Relaxed crystal structures

NaTl2CrCl6 (P-3m1), relaxed in r2SCAN+rVV10:
{"group": "P-3m1", "cell": {"a": 6.868, "c": 6.514}, "sites": [["Na", "1a", 0, 0, 0], ["Tl", "2d", "1/3", "2/3", 0.3256], ["Cr", "1b", 0, 0, 0.5], ["Cl", "6i", 0.162, 0.838, 0.7084]]}

Cs2NaCrCl6 (Fm-3m), relaxed in r2SCAN+rVV10:
{"group": "Fm-3m", "cell": {"a": 10.206}, "sites": [["Cs", "8c", 0.25, 0.25, 0.25], ["Na", "4b", 0.5, 0.5, 0.5], ["Cr", "4a", 0, 0, 0], ["Cl", "24e", 0.2314, 0, 0]]}

Cs2AgCrCl6 (Fm-3m), relaxed in r2SCAN+rVV10:
{"group": "Fm-3m", "cell": {"a": 10.14}, "sites": [["Cs", "8c", 0.25, 0.25, 0.25], ["Ag", "4b", 0.5, 0.5, 0.5], ["Cr", "4a", 0, 0, 0], ["Cl", "24e", 0.2339, 0, 0]]}

Cs2MgCrCl6 (C2/m), relaxed in r2SCAN+rVV10:
{"group": "C2/m", "cell": {"a": 12.589, "b": 7.087, "c": 6.148, "beta": 88.5}, "sites": [["Cr", "2a", 0, 0, 0], ["Mg", "2c", 0, 0, 0.5], ["Cs", "4i", 0.3273, 0, 0.7586], ["Cl", "4i", 0.1669, 0, 0.2767], ["Cl", "8j", 0.9273, 0.237, 0.2409]]}

Cs2CrSnCl6 (I4/mmm), relaxed in r2SCAN+rVV10:
{"group": "I4/mmm", "cell": {"a": 7.365, "c": 10.699}, "sites": [["Cr", "2a", 0, 0, 0], ["Sn", "2b", 0, 0, 0.5], ["Cs", "4d", 0, 0.5, 0.25], ["Cl", "4e", 0, 0, 0.242], ["Cl", "8h", 0.2332, 0.2332, 0]]}

Cs2PbCrCl6 (I4/m), relaxed in r2SCAN+rVV10:
{"group": "I4/m", "cell": {"a": 7.382, "c": 11.005}, "sites": [["Cr", "2a", 0, 0, 0], ["Pb", "2b", 0, 0, 0.5], ["Cs", "4d", 0, 0.5, 0.25], ["Cl", "4e", 0, 0, 0.2439], ["Cl", "8h", 0.2064, 0.2519, 0]]}

Cs2CrTiCl6 (C2/m), relaxed in r2SCAN+rVV10:
{"group": "C2/m", "cell": {"a": 12.628, "b": 7.136, "c": 6.016, "beta": 88.21}, "sites": [["Cr", "2a", 0, 0, 0], ["Ti", "2c", 0, 0, 0.5], ["Cs", "4i", 0.3288, 0, 0.7544], ["Cl", "4i", 0.1693, 0, 0.2732], ["Cl", "8j", 0.9247, 0.2385, 0.2387]]}

Cs2CdCrCl6 (I4/mmm), relaxed in r2SCAN+rVV10:
{"group": "I4/mmm", "cell": {"a": 7.205, "c": 10.47}, "sites": [["Cr", "2a", 0, 0, 0], ["Cd", "2b", 0, 0, 0.5], ["Cs", "4d", 0, 0.5, 0.25], ["Cl", "4e", 0, 0, 0.2601], ["Cl", "8h", 0.2356, 0.2356, 0]]}

Cs2MnCrCl6 (I4/mmm), relaxed in r2SCAN+rVV10:
{"group": "I4/mmm", "cell": {"a": 7.078, "c": 10.447}, "sites": [["Cr", "2a", 0, 0, 0], ["Mn", "2b", 0, 0, 0.5], ["Cs", "4d", 0, 0.5, 0.25], ["Cl", "4e", 0, 0, 0.269], ["Cl", "8h", 0.2409, 0.2409, 0]]}

Tl2MnCrCl6 (I4/mmm), relaxed in r2SCAN+rVV10:
{"group": "I4/mmm", "cell": {"a": 6.923, "c": 10.197}, "sites": [["Cr", "2a", 0, 0, 0], ["Mn", "2b", 0, 0, 0.5], ["Tl", "4d", 0, 0.5, 0.25], ["Cl", "4e", 0, 0, 0.2624], ["Cl", "8h", 0.2438, 0.2438, 0]]}

Cs2CdCrCl6 (P4/mmm), relaxed in r2SCAN+rVV10:
{"group": "P4/mmm", "cell": {"a": 7.208, "c": 5.149}, "sites": [["Cr", "1a", 0, 0, 0], ["Cd", "1c", 0.5, 0.5, 0], ["Cs", "2e", 0, 0.5, 0.5], ["Cl", "1b", 0, 0, 0.5], ["Cl", "1d", 0.5, 0.5, 0.5], ["Cl", "4j", 0.2408, 0.2408, 0]]}

Rb2MgCrCl6 (Cmmm), relaxed in r2SCAN+rVV10:
{"group": "Cmmm", "cell": {"a": 10.132, "b": 9.821, "c": 4.95}, "sites": [["Cr", "2a", 0, 0, 0], ["Mg", "2b", 0.5, 0, 0], ["Rb", "4f", 0.25, 0.25, 0.5], ["Cl", "2d", 0, 0, 0.5], ["Cl", "2c", 0.5, 0, 0.5], ["Cl", "4g", 0.2578, 0, 0], ["Cl", "4i", 0, 0.2428, 0]]}
